Relaxed structures from a DFT study of interstitial H in amorphous In-Ga-Sn oxide (In:Ga:Sn = 4:1:1)

They can include metastable forms and reference structures, such as a clean host or a free molecule. Learned potentials proposed many of the starting structures, and made any amorphous part.

A periodic cell (Ga10HIn40O95Sn10, charge -1), relaxed in HSE06:
156
Lattice="12.6577 0 0 0 12.6577 0 0 0 12.6577" pbc="T T T"
Ga 3.101 11.968 0.492
O 2.743 1.104 0.57
Sn 1.145 2.423 0.627
O 1.013 7.25 0.63
In 7.072 0.762 0.828
O 12.36 1.084 0.947
O 1.534 11.014 0.863
O 0.028 4.084 0.982
O 6.553 6.601 1.038
O 4.01 8.636 0.97
O 11.244 11.099 0.961
O 10.072 8.059 1.071
Sn 4.049 2.729 1.199
O 9.054 0.103 1.305
In 7.003 4.427 1.32
Ga 11.833 7.394 1.302
In 9.251 10.594 1.438
In 1.942 8.982 1.459
O 7.368 9.476 1.493
O 10.026 2.634 1.605
In 4.488 6.579 1.626
O 4.395 11.466 1.639
O 4.896 4.487 1.67
In 8.228 7.516 1.867
O 7.354 2.535 2.006
Sn 12.656 12.074 1.979
O 12.599 8.894 2.202
O 8.652 5.346 2.281
In 5.387 9.594 2.291
O 2.116 3.042 2.37
In 1.192 5.095 2.465
In 10.588 4.292 2.584
O 11.779 6.036 2.558
O 6.597 0.1 2.803
O 2.756 6.4 2.825
O 4.521 1.774 2.888
In 9.765 1.142 3.043
Ga 4.819 12.407 3.141
O 1.545 12.575 3.159
O 5.116 7.82 3.504
O 2.657 9.404 3.471
O 9.134 10.541 3.523
O 11.467 0.024 3.603
In 6.556 2.112 3.857
In 2.555 1.834 4.04
O 8.073 7.61 3.955
Ga 12.405 8.813 3.968
O 5.472 10.769 4.022
O 10.888 2.654 4.105
O 6.404 4.256 4.126
O 10.758 8.097 4.331
O 0.488 4.81 4.373
In 8.037 5.532 4.426
In 7.445 11.455 4.412
In 2.234 11.136 4.533
O 3.72 0.127 4.599
O 8.349 0.829 4.564
O 9.979 5.005 4.647
In 3.006 7.645 4.563
Ga 9.258 9.111 4.727
O 0.233 10.393 4.656
In 11.686 6.182 4.93
O 0.754 7.614 5
Ga 12.007 1.039 5.122
O 0.91 1.956 5.31
O 3.113 3.458 5.333
In 4.773 4.602 5.313
In 6.269 7.962 5.298
O 7.629 9.58 5.568
Ga 10.253 3.344 5.729
O 5.972 1.744 5.837
O 4.333 6.577 5.846
In 1.09 3.882 6.11
O 7.166 6.194 6.223
O 10.25 10.121 6.236
Ga 11.97 10.782 6.177
In 4.821 0.018 6.441
O 10.638 1.509 6.364
O 8.472 3.292 6.378
O 0.13 12.364 6.355
O 3.05 11.261 6.466
O 6.848 11.973 6.473
In 7.939 1.233 6.619
O 11.565 4.32 6.636
O 2.593 8.5 6.685
O 11.373 7.275 6.881
O 1.199 5.892 7.051
Sn 0.769 7.853 7.136
O 5.412 8.832 7.087
O 5.186 4.32 7.327
In 7.224 4.542 7.616
O 12.457 9.576 7.554
In 6.974 10.241 7.673
O 3.607 1.058 7.786
Sn 3.622 9.806 7.838
In 1.692 12.617 7.812
In 4.649 6.824 8.046
O 8.47 8.755 7.961
Sn 10.492 9.019 7.962
O 1.76 3.492 8.124
In 10.992 5.686 8.146
In 3.784 3.109 8.212
In 10.759 1.533 8.434
O 4.99 11.221 8.383
O 8.718 0.614 8.455
O 9.04 5.228 8.575
O 0.022 0.912 8.748
O 2.085 10.73 8.795
Sn 1.363 5.317 8.967
O 3.359 5.517 9.105
In 8.243 7.109 9.119
O 6.328 6.333 9.22
O 0.784 7.345 9.181
O 7.313 3.3 9.31
O 10.415 7.551 9.35
O 3.933 8.439 9.288
O 10.39 10.556 9.291
H 9.423 10.711 9.363
O 12.148 4.734 9.491
O 7.691 10.857 9.655
In 9.335 3.393 9.792
O 6.059 0.906 9.918
In 4.304 12.542 9.881
O 2.35 0.444 10.024
O 4.394 3.226 10.22
Sn 7.963 0.137 10.286
Ga 0.673 1.037 10.434
In 1.655 10.794 10.785
Sn 6.215 2.739 10.907
O 9.952 0.157 11.021
O 1.43 5.571 11.044
In 3.479 4.887 11.162
O 8.408 6.988 11.178
O 0.145 12.068 11.174
Sn 0.643 7.522 11.261
O 6.199 8.785 11.337
O 11.986 9.101 11.325
O 0.472 2.547 11.383
In 4.148 8.736 11.395
Ga 7.383 10.144 11.446
In 11.038 11.04 11.42
In 6.442 6.535 11.511
In 10.138 8.01 11.537
O 2.079 8.909 11.508
O 3.676 11.195 11.498
O 7.981 1.801 11.563
O 10.266 3.549 11.617
In 12.107 4.491 11.604
O 6.632 4.444 11.898
O 4.362 6.567 11.944
O 9.186 9.947 11.948
O 11.601 6.528 12.01
O 7.077 11.884 11.987
In 10.11 1.624 12.52
O 5.428 1.888 12.643
O 2.766 3.676 12.656
